Relaxed structures: P21/c La2Si2O7(001) on F-43m GaAs(100)

2 cells of La2Si2O7(001) on 6 of GaAs(100), with [100] along [001]; the film is strained by +4.2% and −3.1% in the plane and +0.1% along its normal. The learned potential PET-MAD placed the film on the substrate, for up to three pairs of terminations. DFT then relaxed up to 6 Å on each side of the interface, with the rest of the substrate held and the rest of the film rigid, and the same atoms of each slab alone.

The interface (48 As, 48 Ga, 24 La, 84 O and 24 Si atoms), relaxed in r2SCAN+rVV10:
228
Lattice="3.9949 3.9949 0 -11.9848 11.9848 0 0 0 56" pbc="T T F"
Ga 0.001 -0.001 7.066
Ga -3.994 3.994 7.066
Ga -7.989 7.989 7.066
As -0.006 2.286 7.162
As -0.003 5.702 7.161
As -4.001 6.281 7.162
As -3.998 9.697 7.161
As -7.996 10.276 7.162
As -7.993 13.692 7.161
Ga 1.994 1.995 8.669
Ga -2.001 5.99 8.669
Ga 1.993 5.991 8.668
Ga -5.996 9.985 8.669
Ga -2.002 9.986 8.668
Ga -5.997 13.981 8.668
As -2 3.992 10.116
As 1.999 3.991 10.115
As -5.995 7.987 10.116
As -1.996 7.986 10.115
As -9.99 11.982 10.116
As -5.991 11.981 10.115
Ga 0 0 11.524
Ga -3.995 3.995 11.524
Ga 0 3.995 11.524
Ga -7.99 7.99 11.524
Ga -3.995 7.99 11.524
Ga -7.99 11.985 11.524
As 0 1.998 12.936
As -3.995 5.992 12.936
As 0 5.992 12.936
As -7.99 9.987 12.936
As -3.995 9.987 12.936
As -7.99 13.982 12.936
Ga -1.997 1.998 14.349
Ga 1.997 1.997 14.349
Ga -5.992 5.992 14.349
Ga -1.997 5.992 14.349
Ga -9.987 9.987 14.349
Ga -5.992 9.987 14.349
As -1.997 3.995 15.761
As 1.997 3.995 15.761
As -5.992 7.99 15.761
As -1.997 7.99 15.761
As -9.987 11.985 15.761
As -5.992 11.985 15.761
Ga 0 0 17.174
Ga -3.995 3.995 17.174
Ga 0 3.995 17.174
Ga -7.99 7.99 17.174
Ga -3.995 7.99 17.174
Ga -7.99 11.985 17.174
As 0 1.998 18.586
As -3.995 5.992 18.586
As 0 5.992 18.586
As -7.99 9.987 18.586
As -3.995 9.987 18.586
As -7.99 13.982 18.586
Ga -1.997 1.998 19.998
Ga 1.998 1.998 19.998
Ga -5.992 5.992 19.998
Ga -1.997 5.992 19.998
Ga -9.987 9.987 19.998
Ga -5.992 9.987 19.998
As -1.997 3.995 21.411
As 1.997 3.995 21.411
As -5.992 7.99 21.411
As -1.997 7.99 21.411
As -9.987 11.985 21.411
As -5.992 11.985 21.411
Ga -0.009 3.948 22.793
Ga -3.995 3.998 22.815
Ga -7.996 8.015 22.841
Ga -3.989 8.028 22.803
Ga -7.985 15.972 22.835
Ga -7.984 12.001 22.851
As -0.002 5.943 24.149
As 0.029 1.99 24.25
As -4.035 6.038 24.183
As -7.944 10 24.269
As -3.979 10.001 24.254
As -8.036 14.007 24.279
Ga -2.015 6.065 25.521
Ga 1.982 5.956 25.573
Ga -9.99 10.082 25.624
Ga -5.93 9.938 25.726
Ga -1.99 9.976 25.679
Ga 1.964 1.998 25.782
As -2.436 3.958 26.873
As -1.579 7.986 27.018
As -5.765 12.037 27.015
As -10.298 11.997 27.2
As 2.034 4.109 27.343
As -6.043 7.959 27.347
Ga -0.305 4.413 27.614
Ga -8.015 11.838 27.676
Ga -3.716 7.682 27.866
O -0.796 5.573 29.177
O -7.847 10.992 29.416
O -3.127 7.067 29.674
La 1.415 6.354 29.786
La -8.287 8.643 29.782
O -3.137 4.42 29.926
Si -2.231 5.73 30.001
O -6.336 13.039 30.237
Si -7.697 12.237 30.514
O -8.958 13.198 30.489
O 0.215 0.316 31.394
O -5.424 6.072 31.358
La 1.526 2.367 31.509
O -0.976 3.196 31.48
La -4.273 8.12 31.508
O -1.717 5.868 31.579
O -6.625 8.945 31.581
O -4.874 10.875 31.68
O 0.824 5.05 31.819
O -7.558 11.447 31.947
Si -0.741 4.681 32.182
Si -6.339 10.433 32.269
Si -5.478 5.64 32.897
Si -11.632 11.781 32.903
O -2.99 9.149 33.335
O 2.866 3.28 33.402
O -4.373 4.561 33.399
O -10.5 10.719 33.396
O 0.729 1.236 33.672
La -1.677 1.907 33.691
O -0.958 4.396 33.75
O -5.155 7.087 33.655
La -7.61 7.767 33.72
O -6.316 10.141 33.846
O -5.372 12.755 34.758
O 0.62 6.688 34.941
Si -6.166 14.152 34.897
Si -0.135 8.109 34.953
La -3.9 7.984 35.59
La -9.893 13.976 35.59
O -1.514 7.743 35.737
O -7.506 13.735 35.737
O -3.299 5.241 35.8
O -9.291 11.234 35.8
O -0.588 2.649 35.922
O 1.908 4.445 35.882
O -6.58 8.641 35.922
O -4.085 10.437 35.882
La -0.855 5.05 36.082
La -6.847 11.042 36.082
Si -0.978 1.293 36.738
Si -6.97 7.285 36.738
O 0.455 0.576 36.83
O -5.537 6.568 36.83
O -3.119 7.939 37.879
O -9.111 13.932 37.879
La -4.714 4.814 37.995
La -10.706 10.806 37.995
O -0.091 6.329 38.098
O -6.083 12.322 38.098
O -1.512 1.562 38.25
O -7.504 7.555 38.25
O -2.167 4.138 38.389
O -8.159 10.131 38.389
Si -2.607 2.62 38.794
Si -8.599 8.613 38.794
Si -3.414 7.765 39.454
Si -9.407 13.757 39.454
O -3.857 6.247 39.86
O -9.849 12.24 39.86
O 1.483 2.834 39.993
O -4.509 8.826 39.993
O -1.938 8.05 40.153
O -7.93 14.042 40.153
La -1.308 5.567 40.253
La -7.3 11.56 40.253
O 1.097 6.442 40.369
O -4.895 12.434 40.369
O -0.479 3.823 41.426
O -6.472 9.816 41.426
Si 0.953 3.103 41.507
Si -5.039 9.095 41.507
La -5.167 5.334 42.164
La -11.16 11.327 42.164
O 0.564 1.745 42.321
O -5.428 7.738 42.321
O 2.067 3.941 42.363
O -2.719 5.15 42.448
O -3.925 9.934 42.363
O -8.711 11.142 42.448
O -0.51 6.647 42.51
O -6.503 12.64 42.51
La -2.12 2.402 42.655
La -8.112 8.395 42.655
Si -1.878 6.261 43.308
Si -7.87 12.253 43.308
O -2.637 7.667 43.374
O -8.629 13.66 43.374
O -5.306 6.1 44.479
O -11.298 12.093 44.479
La 1.614 2.524 44.555
O -0.817 3.226 44.555
La -4.378 8.517 44.555
O -6.809 9.219 44.555
O 1.027 5.156 44.83
O -1.585 5.745 44.829
O -4.966 11.148 44.83
O -7.577 11.738 44.829
Si -0.463 4.671 45.314
Si -6.455 10.663 45.314
Si -5.451 5.814 46.062
Si -11.443 11.806 46.062
O 2.998 3.399 46.484
O -2.995 9.392 46.484
O -4.397 4.692 46.562
O -10.389 10.685 46.562
O 0.788 1.314 46.747
La -1.702 2.171 46.708
O -5.205 7.306 46.747
La -7.694 8.163 46.708
O -0.427 4.221 46.845
O -6.419 10.214 46.845
O -3.028 3.126 48.153
Si -3.977 4.419 48.166
O -9.02 9.118 48.153
Si -9.969 10.412 48.166
La -3.458 7.884 48.434
La -9.45 13.876 48.434
O -3.256 5.785 48.653
O -9.248 11.777 48.653
O -1.398 8.254 48.941
O -7.391 14.246 48.941

The strained slab of P21/c La2Si2O7(001) alone (24 La, 84 O and 24 Si atoms), relaxed in r2SCAN+rVV10:
132
Lattice="3.9949 3.9949 0 -11.9848 11.9848 0 0 0 33.6" pbc="T T F"
O -0.677 6.079 6.934
O -6.67 12.073 6.935
O -2.87 4.664 7.226
O -8.861 10.656 7.226
La 1.351 6.564 7.516
La -4.641 12.556 7.516
Si -2.096 5.997 7.721
O -2.985 7.337 7.715
Si -8.088 11.99 7.722
O -8.978 13.33 7.717
O -5.55 6.194 9.05
O -11.544 12.187 9.051
La 1.664 2.254 9.18
O -0.84 3.123 9.158
La -4.328 8.245 9.18
O -6.831 9.115 9.157
O -1.68 5.724 9.328
O -7.671 11.716 9.329
O 0.921 5.049 9.47
O -5.071 11.042 9.469
Si -0.622 4.614 9.861
Si -6.613 10.606 9.861
Si -5.548 5.739 10.582
Si -11.541 11.732 10.582
O 2.942 3.251 11.046
O -3.05 9.243 11.046
O -4.432 4.658 11.071
O -10.425 10.651 11.071
O 0.786 1.188 11.35
La -1.638 1.894 11.376
O -0.8 4.311 11.437
O -5.206 7.18 11.35
La -7.63 7.886 11.376
O -6.791 10.303 11.437
O 0.602 6.73 12.536
O -5.391 12.723 12.536
Si -4.153 4.155 12.604
Si -10.146 10.147 12.604
La -3.91 8.008 13.263
La -9.903 14.001 13.263
O -1.524 7.767 13.41
O -7.516 13.76 13.41
O -3.309 5.266 13.473
O -9.301 11.258 13.473
O -0.598 2.673 13.595
O 1.898 4.469 13.555
O -6.59 8.666 13.595
O -4.094 10.462 13.555
La -0.865 5.075 13.755
La -6.857 11.067 13.755
Si -0.988 1.318 14.411
Si -6.98 7.31 14.411
O 0.445 0.601 14.503
O -5.547 6.593 14.503
O -3.128 7.964 15.552
O -9.121 13.957 15.552
La -4.724 4.838 15.668
La -10.716 10.831 15.668
O -0.1 6.354 15.771
O -6.093 12.347 15.771
O -1.522 1.587 15.923
O -7.514 7.579 15.923
O -2.177 4.163 16.062
O -8.169 10.155 16.062
Si -2.616 2.645 16.466
Si -8.609 8.637 16.466
Si -3.424 7.789 17.127
Si -9.417 13.782 17.127
O -3.866 6.272 17.532
O -9.859 12.264 17.532
O 1.473 2.859 17.666
O -4.519 8.851 17.666
O -1.948 8.075 17.826
O -7.94 14.067 17.826
La -1.317 5.592 17.925
La -7.31 11.585 17.925
O 1.088 6.466 18.041
O -4.905 12.459 18.041
O -0.489 3.848 19.099
O -6.481 9.84 19.099
Si 0.943 3.128 19.18
Si -5.049 9.12 19.18
La -5.177 5.359 19.837
La -11.169 11.351 19.837
O 0.554 1.77 19.994
O 2.058 3.966 20.036
O -5.438 7.762 19.994
O -3.935 9.958 20.036
O -2.728 5.174 20.12
O -8.721 11.167 20.12
O -0.52 6.672 20.183
O -6.513 12.664 20.183
La -2.13 2.427 20.328
La -8.122 8.419 20.328
Si -1.888 6.285 20.98
O -2.646 7.692 21.046
Si -7.88 12.278 20.98
O -8.639 13.684 21.046
La 1.604 2.549 22.228
O -0.826 3.251 22.228
O -5.316 6.125 22.152
La -4.388 8.541 22.228
O -6.819 9.243 22.228
O -11.308 12.117 22.152
O 1.017 5.181 22.503
O -1.595 5.77 22.502
O -4.975 11.173 22.503
O -7.587 11.762 22.502
Si -0.473 4.696 22.986
Si -6.465 10.688 22.986
Si -5.461 5.839 23.734
Si -11.453 11.831 23.734
O 2.988 3.424 24.157
O -4.406 4.717 24.235
O -3.005 9.416 24.157
O -10.399 10.71 24.235
O 0.778 1.339 24.42
La -1.712 2.196 24.381
O -5.215 7.331 24.42
La -7.704 8.188 24.381
O -0.436 4.246 24.517
O -6.429 10.238 24.517
O -3.038 3.15 25.826
Si -3.986 4.444 25.839
O -9.03 9.143 25.826
Si -9.979 10.437 25.839
La -3.467 7.908 26.107
La -9.46 13.901 26.107
O -3.266 5.809 26.325
O -9.258 11.802 26.325
O -1.408 8.278 26.614
O -7.401 14.271 26.614

The interface (48 As, 48 Ga, 24 La, 84 O and 24 Si atoms), relaxed in r2SCAN+rVV10:
228
Lattice="3.9949 3.9949 0 -11.9848 11.9848 0 0 0 56" pbc="T T F"
Ga 0.001 -0.001 6.674
Ga -3.994 3.994 6.674
Ga -7.989 7.989 6.674
As -0.006 2.286 6.769
As -0.003 5.702 6.769
As -4.001 6.281 6.769
As -3.998 9.697 6.769
As -7.996 10.276 6.769
As -7.993 13.692 6.769
Ga 1.994 1.995 8.276
Ga -2.001 5.99 8.276
Ga 1.993 5.991 8.275
Ga -5.996 9.985 8.276
Ga -2.002 9.986 8.275
Ga -5.997 13.981 8.275
As -2 3.992 9.724
As 1.999 3.991 9.723
As -5.995 7.987 9.724
As -1.996 7.986 9.723
As -9.99 11.982 9.724
As -5.991 11.981 9.723
Ga 0 0 11.131
Ga -3.995 3.995 11.131
Ga 0 3.995 11.131
Ga -7.99 7.99 11.131
Ga -3.995 7.99 11.131
Ga -7.99 11.985 11.131
As 0 1.998 12.544
As -3.995 5.992 12.544
As 0 5.992 12.544
As -7.99 9.987 12.544
As -3.995 9.987 12.544
As -7.99 13.982 12.544
Ga -1.997 1.998 13.956
Ga 1.997 1.997 13.956
Ga -5.992 5.992 13.956
Ga -1.997 5.992 13.956
Ga -9.987 9.987 13.956
Ga -5.992 9.987 13.956
As -1.997 3.995 15.369
As 1.997 3.995 15.369
As -5.992 7.99 15.369
As -1.997 7.99 15.369
As -9.987 11.985 15.369
As -5.992 11.985 15.369
Ga 0 0 16.781
Ga -3.995 3.995 16.781
Ga 0 3.995 16.781
Ga -7.99 7.99 16.781
Ga -3.995 7.99 16.781
Ga -7.99 11.985 16.781
As 0 1.998 18.194
As -3.995 5.992 18.194
As 0 5.992 18.194
As -7.99 9.987 18.194
As -3.995 9.987 18.194
As -7.99 13.982 18.194
Ga -1.997 1.998 19.606
Ga 1.998 1.998 19.606
Ga -5.992 5.992 19.606
Ga -1.997 5.992 19.606
Ga -9.987 9.987 19.606
Ga -5.992 9.987 19.606
As -1.997 3.995 21.018
As 1.997 3.995 21.018
As -5.992 7.99 21.018
As -1.997 7.99 21.018
As -9.987 11.985 21.018
As -5.992 11.985 21.018
Ga -0.004 0.035 22.421
Ga 0.001 4.038 22.426
Ga -3.992 7.951 22.446
Ga -7.985 11.998 22.405
Ga -3.995 11.954 22.431
Ga -4 4.007 22.455
As -0.003 2.038 23.812
As -7.984 10.003 23.8
As -3.954 9.954 23.843
As -8 13.996 23.818
As -3.987 5.979 23.909
As -0.057 6.009 23.866
Ga 1.973 6.009 25.206
Ga -5.976 9.902 25.198
Ga -9.982 10.092 25.206
Ga 1.984 2.023 25.25
Ga -1.989 9.923 25.346
Ga -2.011 6.041 25.393
As 2.357 4.07 26.638
As -5.766 12.021 26.608
As -6.243 7.986 26.707
As -2.134 3.942 26.809
As -10.325 12 26.824
As -1.767 7.973 26.914
Ga -8.045 12.03 26.852
Ga 0.162 3.647 27.305
Ga -4.03 8.247 27.549
O 0.399 2.531 28.884
O -4.17 9.306 29.112
La -4.254 11.757 29.378
La -1.868 2.067 29.479
O 2.516 3.953 29.915
O -6.163 7.682 29.935
Si 1.053 3.37 30.154
O 0.059 4.69 30.231
O -6.177 10.403 30.242
Si -5.33 8.994 30.256
O -2.481 3.157 31.419
O -8.73 8.966 31.374
O 0.935 2.45 31.483
La -1.615 5.63 31.671
O -4.634 8.866 31.71
La -7.727 11.534 31.695
O -3.945 6.137 31.773
O -10.038 11.948 31.786
O -2.221 7.908 32.228
O -8.43 13.856 32.18
Si -10.008 13.496 32.342
Si -3.814 7.643 32.407
Si -2.651 2.844 33.009
Si -4.772 12.742 32.987
O -0.17 6.401 33.403
O -1.624 1.716 33.539
O -7.672 7.695 33.534
O -6.279 12.311 33.453
O -8.437 10.237 33.629
O -2.344 4.322 33.675
La -4.874 5.024 33.795
La -6.984 14.91 33.78
O -4.297 7.467 33.938
O -10.455 13.409 33.889
O 3.288 3.736 35.031
O -2.671 9.754 35.012
Si 2.584 5.182 35.076
Si -3.413 11.176 35.07
La -1.187 5.056 35.719
La -7.179 11.049 35.719
O -0.585 2.314 35.929
O 1.2 4.815 35.866
O -6.578 8.306 35.929
O -4.792 10.808 35.866
O -1.371 7.51 36.011
O -7.363 13.502 36.011
O -3.867 5.714 36.051
O -9.859 11.706 36.051
La 1.859 2.123 36.211
La -4.133 8.115 36.211
Si -4.257 4.358 36.867
Si -10.249 10.35 36.867
O -2.824 3.641 36.959
O -8.816 9.633 36.959
O -0.405 5.012 38.008
O -6.397 11.004 38.008
La 1.995 5.881 38.125
La -3.998 11.874 38.125
O 2.623 3.402 38.227
O -3.369 9.394 38.227
O -0.796 8.622 38.379
O -6.788 14.615 38.379
O 0.547 1.211 38.518
O -5.446 7.203 38.518
Si -1.89 9.68 38.923
Si -7.883 15.672 38.923
Si -0.701 4.837 39.583
Si -6.693 10.83 39.583
O -1.143 3.32 39.989
O -7.135 9.312 39.989
O -1.795 5.899 40.122
O -7.788 11.891 40.122
O 0.776 5.122 40.282
O -5.217 11.115 40.282
La 1.406 2.64 40.382
La -4.586 8.632 40.382
O -2.181 9.507 40.498
O -8.174 15.499 40.498
Si -2.326 6.168 41.636
O -3.758 6.888 41.555
Si -8.318 12.16 41.636
O -9.75 12.88 41.555
La 1.542 6.402 42.293
La -4.451 12.394 42.293
O -2.714 4.81 42.45
O -1.211 7.006 42.492
O -8.707 10.803 42.45
O -7.204 12.999 42.492
O -0.005 2.222 42.577
O 2.203 3.72 42.639
O -5.997 8.214 42.577
O -3.789 9.712 42.639
La -5.398 5.467 42.784
La -11.391 11.46 42.784
Si 0.836 3.333 43.437
Si -5.157 9.326 43.437
O 0.077 4.74 43.503
O -5.915 10.732 43.503
O -2.234 3.039 44.628
O -8.226 9.031 44.628
La -1.642 5.514 44.748
La -7.635 11.507 44.748
O -4.195 6.219 44.803
O -10.188 12.212 44.803
O 1.067 2.805 44.961
O -2.373 8.116 45.048
O -4.925 8.797 44.961
O -8.366 14.108 45.048
Si -3.881 7.69 45.48
Si -9.873 13.682 45.48
Si -2.663 2.914 46.191
Si -8.656 8.906 46.191
O -0.261 6.595 46.35
O -6.253 12.587 46.35
O -2.595 4.467 46.751
La -4.921 4.923 46.768
O -8.587 10.46 46.751
La -10.913 10.915 46.768
O -1.716 1.85 46.977
O -7.709 7.842 46.977
O -4.02 7.404 47.072
O -10.012 13.397 47.072
O 3.517 3.827 48.257
O -2.475 9.819 48.257
Si 2.585 5.201 48.449
Si -3.408 11.193 48.449
La 1.568 2.449 49.119
O 1.266 4.589 49.138
La -4.424 8.442 49.119
O -4.726 10.581 49.138
O -0.565 2.234 49.34
O -6.557 8.226 49.34

The strained slab of P21/c La2Si2O7(001) alone (24 La, 84 O and 24 Si atoms), relaxed in r2SCAN+rVV10:
132
Lattice="3.9949 3.9949 0 -11.9848 11.9848 0 0 0 33.6" pbc="T T F"
O 0.07 2.243 6.657
O -5.923 8.236 6.657
O 2.208 3.865 6.966
La 1.93 6.008 6.96
O -3.785 9.857 6.966
La -4.063 12.001 6.96
Si 0.845 3.284 7.601
Si -5.147 9.276 7.601
O -0.114 4.644 7.75
O -6.107 10.636 7.75
O -2.562 3.082 8.973
O -8.554 9.074 8.973
O 1.091 2.653 9.09
O -4.902 8.645 9.09
La -1.666 5.6 9.274
O -3.997 6.051 9.324
La -7.658 11.593 9.274
O -9.99 12.044 9.324
O -2.351 7.921 9.742
O -8.343 13.914 9.742
Si -3.943 7.6 9.892
Si -9.935 13.592 9.892
Si -2.696 2.813 10.572
Si -8.689 8.806 10.572
O -0.22 6.388 10.99
O -6.212 12.381 10.99
O -1.649 1.707 11.098
O -7.641 7.699 11.098
O -2.386 4.295 11.229
O -8.379 10.287 11.229
La -4.935 4.996 11.336
La -10.928 10.988 11.336
O -4.398 7.474 11.442
O -10.39 13.467 11.442
O 3.311 3.757 12.591
Si 2.586 5.189 12.636
O -2.681 9.749 12.591
Si -3.406 11.181 12.636
La -1.186 5.067 13.274
La -7.178 11.06 13.274
O 1.201 4.826 13.421
O -4.792 10.819 13.421
O -0.584 2.325 13.484
O -6.577 8.317 13.484
O -3.866 5.725 13.606
O -1.37 7.521 13.566
O -9.858 11.717 13.606
O -7.362 13.513 13.566
La 1.86 2.133 13.766
La -4.133 8.126 13.766
Si -4.256 4.369 14.422
Si -10.248 10.361 14.422
O -2.823 3.652 14.514
O -8.815 9.644 14.514
O -0.404 5.023 15.563
O -6.397 11.015 15.563
La 1.995 5.892 15.68
La -3.997 11.885 15.68
O 2.624 3.413 15.782
O -3.368 9.405 15.782
O -0.795 8.633 15.934
O -6.787 14.626 15.934
O 0.547 1.222 16.073
O -5.445 7.214 16.073
Si -1.889 9.691 16.478
Si -7.882 15.684 16.478
Si -0.7 4.848 17.138
Si -6.692 10.841 17.138
O -1.142 3.331 17.544
O -7.134 9.323 17.544
O -1.795 5.91 17.677
O -7.787 11.902 17.677
O 0.777 5.133 17.837
O -5.216 11.126 17.837
La 1.407 2.651 17.937
La -4.585 8.643 17.937
O -2.18 9.518 18.053
O -8.173 15.51 18.053
O -3.757 6.899 19.11
O -9.749 12.892 19.11
Si -2.325 6.179 19.191
Si -8.317 12.171 19.191
La 1.542 6.413 19.848
La -4.45 12.405 19.848
O -2.714 4.821 20.005
O -1.21 7.017 20.047
O -8.706 10.814 20.005
O -7.203 13.01 20.047
O -0.004 2.233 20.132
O -5.997 8.225 20.132
O 2.204 3.731 20.194
O -3.788 9.723 20.194
La -5.398 5.478 20.339
La -11.39 11.471 20.339
Si 0.837 3.344 20.992
Si -5.156 9.337 20.992
O 0.078 4.751 21.058
O -5.914 10.743 21.058
O -2.233 3.05 22.183
O -8.226 9.042 22.183
La -1.641 5.526 22.303
La -7.634 11.518 22.303
O -4.195 6.23 22.358
O -10.187 12.223 22.358
O 1.068 2.816 22.516
O -4.924 8.808 22.516
O -2.372 8.127 22.603
O -8.365 14.119 22.603
Si -3.88 7.701 23.035
Si -9.872 13.693 23.035
Si -2.662 2.925 23.746
Si -8.655 8.918 23.746
O -0.26 6.606 23.905
O -6.252 12.598 23.905
O -2.594 4.478 24.306
La -4.92 4.934 24.323
O -8.587 10.471 24.306
La -10.913 10.926 24.323
O -1.715 1.861 24.532
O -7.708 7.853 24.532
O -4.019 7.415 24.627
O -10.011 13.408 24.627
O 3.518 3.838 25.812
O -2.475 9.83 25.812
Si 2.585 5.212 26.004
Si -3.407 11.204 26.004
La 1.569 2.46 26.674
O 1.267 4.6 26.693
La -4.424 8.453 26.674
O -4.725 10.592 26.693
O -0.564 2.245 26.895
O -6.557 8.237 26.895

The interface (48 As, 48 Ga, 24 La, 84 O and 24 Si atoms), relaxed in r2SCAN+rVV10:
228
Lattice="3.9949 3.9949 0 -11.9848 11.9848 0 0 0 57.6" pbc="T T F"
As 0.002 5.972 7.228
As -3.992 9.967 7.228
As -7.987 13.962 7.228
Ga -1.498 5.989 9.014
Ga 1.494 5.989 9.02
Ga -5.493 9.984 9.014
Ga -2.501 9.984 9.02
Ga -9.488 13.979 9.014
Ga -6.496 13.979 9.02
As -1.998 3.994 10.34
As 1.998 3.991 10.341
As -5.993 7.989 10.34
As -1.997 7.986 10.341
As -9.988 11.984 10.34
As -5.991 11.981 10.341
Ga 0 0.022 11.773
Ga -3.995 4.017 11.773
Ga -0.001 3.974 11.772
Ga -7.99 8.011 11.773
Ga -3.996 7.969 11.772
Ga -7.991 11.964 11.772
As 0 1.998 13.188
As -3.995 5.992 13.188
As 0 5.992 13.188
As -7.99 9.987 13.188
As -3.995 9.987 13.188
As -7.99 13.982 13.188
Ga -1.997 1.998 14.6
Ga 1.997 1.997 14.6
Ga -5.992 5.992 14.6
Ga -1.997 5.992 14.6
Ga -9.987 9.987 14.6
Ga -5.992 9.987 14.6
As -1.997 3.995 16.013
As 1.997 3.995 16.013
As -5.992 7.99 16.013
As -1.997 7.99 16.013
As -9.987 11.985 16.013
As -5.992 11.985 16.013
Ga 0 0 17.425
Ga -3.995 3.995 17.425
Ga 0 3.995 17.425
Ga -7.99 7.99 17.425
Ga -3.995 7.99 17.425
Ga -7.99 11.985 17.425
As 0 1.998 18.838
As -3.995 5.992 18.838
As 0 5.992 18.838
As -7.99 9.987 18.838
As -3.995 9.987 18.838
As -7.99 13.982 18.838
Ga -1.997 1.998 20.25
Ga 1.998 1.998 20.25
Ga -5.992 5.992 20.25
Ga -1.997 5.992 20.25
Ga -9.987 9.987 20.25
Ga -5.992 9.987 20.25
As -1.997 3.995 21.663
As 1.997 3.995 21.663
As -5.992 7.99 21.663
As -1.997 7.99 21.663
As -9.987 11.985 21.663
As -5.992 11.985 21.663
Ga 0 0 23.075
Ga -3.995 3.995 23.075
Ga 0 3.995 23.075
Ga -7.99 7.99 23.075
Ga -3.995 7.99 23.075
Ga -7.99 11.985 23.075
As -3.913 5.995 24.372
As 0.065 5.99 24.475
As -4.017 9.983 24.458
As -8.024 13.978 24.512
As 0.038 1.992 24.561
As -8.07 9.977 24.552
Ga -1.907 9.849 25.684
Ga -1.955 6.043 25.798
Ga -6.016 10.044 25.902
Ga 2.014 5.931 25.971
Ga -9.939 13.992 26.045
Ga -6.124 13.96 26.029
As -5.973 7.827 27.027
As -2.102 4.112 27.192
As -1.907 8.01 27.241
As -6.143 11.932 27.451
As -10.001 11.954 27.546
As 2.196 4.007 27.557
Ga -0.058 3.798 28.333
Ga -3.941 11.395 28.387
Ga -4.008 4.9 28.549
Ga -3.711 8.954 28.608
Ga -8.059 11.043 28.824
As -5.045 7.076 29.211
Ga 0.353 0.706 29.284
As -7.183 9.018 29.998
As -0.811 2.622 30.212
O -4.003 4.261 30.361
O -8.293 11.811 30.594
O -6.161 13.808 30.731
O -2.013 5.894 31.013
O -10.845 12.301 30.993
Si -9.658 11.222 31.28
La -5.915 11.707 31.279
La 0.11 6.054 31.418
Si -3.465 5.378 31.47
O -4.47 6.55 31.86
O 2.942 3.375 32.844
O -3.35 4.357 32.777
O -3.328 9.667 32.804
La 0.172 1.392 32.921
La -6.071 7.74 32.867
O -9.407 11.158 32.919
O -4.624 12.538 33.116
O -2.086 2.233 33.195
O -0.696 4.571 33.338
O -6.834 10.486 33.312
Si -2.094 3.822 33.684
Si -8.386 10.088 33.67
Si -3.281 9.2 34.346
Si 2.826 3.022 34.4
O 1.302 2.564 34.807
O -4.78 8.704 34.799
O -2.171 8.117 34.871
O -8.062 13.905 34.887
O -2.922 10.641 35.105
O -2.464 3.724 35.242
O 3.166 4.449 35.17
La 0.736 5.23 35.232
O -8.659 9.913 35.244
La -5.349 11.307 35.193
O -1.076 6.148 36.288
Si -1.845 7.562 36.384
Si -7.8 13.506 36.448
O -7.024 12.099 36.477
La 0.411 1.407 37.072
La -5.581 7.399 37.072
O -3.194 7.158 37.219
O -9.187 13.151 37.219
O -0.985 8.652 37.282
O -6.977 14.644 37.282
O 0.227 3.86 37.364
O 1.726 6.059 37.404
O -5.765 9.853 37.364
O -4.266 12.052 37.404
La -2.535 4.466 37.564
La -8.528 10.458 37.564
Si 1.336 4.704 38.22
Si -4.656 10.696 38.22
O 2.769 3.987 38.312
O -3.223 9.979 38.312
O 1.193 1.363 39.361
O -4.799 7.355 39.361
La -2.4 8.224 39.477
La -8.392 14.217 39.477
O -1.771 5.745 39.58
O -7.764 11.738 39.58
O 0.802 4.973 39.732
O -5.19 10.965 39.732
O 0.147 7.549 39.871
O -5.845 13.541 39.871
Si -0.292 6.031 40.275
Si -6.285 12.023 40.275
Si 0.897 1.188 40.936
Si -5.095 7.18 40.936
O -5.537 5.663 41.342
O -11.53 11.656 41.342
O -0.197 2.25 41.475
O -6.19 8.242 41.475
O -3.619 7.466 41.635
O -9.611 13.458 41.635
La -2.988 4.983 41.734
La -8.981 10.976 41.734
O -0.583 5.857 41.85
O -6.576 11.85 41.85
O -2.16 3.239 42.908
O -8.152 9.231 42.908
Si -0.728 2.519 42.989
Si -6.72 8.511 42.989
La -2.853 8.745 43.646
La -8.845 14.737 43.646
O -1.117 1.161 43.803
O 0.387 3.357 43.845
O -7.109 7.153 43.803
O -5.606 9.349 43.845
O -4.399 4.565 43.929
O -10.392 10.558 43.929
O -2.191 6.063 43.992
O -8.183 12.055 43.992
La 0.194 5.813 44.137
La -5.798 11.806 44.137
Si -3.559 5.676 44.789
Si -9.551 11.669 44.789
O -4.317 7.083 44.855
O -10.31 13.076 44.855
La -0.067 1.94 46.037
O -2.497 2.642 46.037
O 3.001 3.518 45.961
La -6.059 7.932 46.037
O -8.49 8.635 46.037
O -2.992 9.511 45.961
O -0.654 4.572 46.312
O -3.266 5.161 46.311
O -6.646 10.564 46.312
O -9.258 11.153 46.311
Si -2.144 4.087 46.795
Si -8.136 10.079 46.795
Si 2.856 3.232 47.543
Si -3.137 9.225 47.543
O 1.317 2.815 47.966
O -2.082 8.103 48.044
O -4.675 8.808 47.966
O -8.075 14.096 48.044
O 3.102 4.725 48.229
La 0.612 5.582 48.19
O -2.891 10.717 48.229
La -5.38 11.574 48.19
O -2.107 3.637 48.326
O -8.1 9.629 48.326
O -0.714 6.536 49.635
Si -1.662 7.83 49.648
O -6.706 12.529 49.635
Si -7.655 13.823 49.648
La 0.854 1.307 49.916
La -5.138 7.3 49.916
O -4.937 5.201 50.134
O -10.929 11.193 50.134
O -3.079 7.67 50.423
O -9.071 13.662 50.423
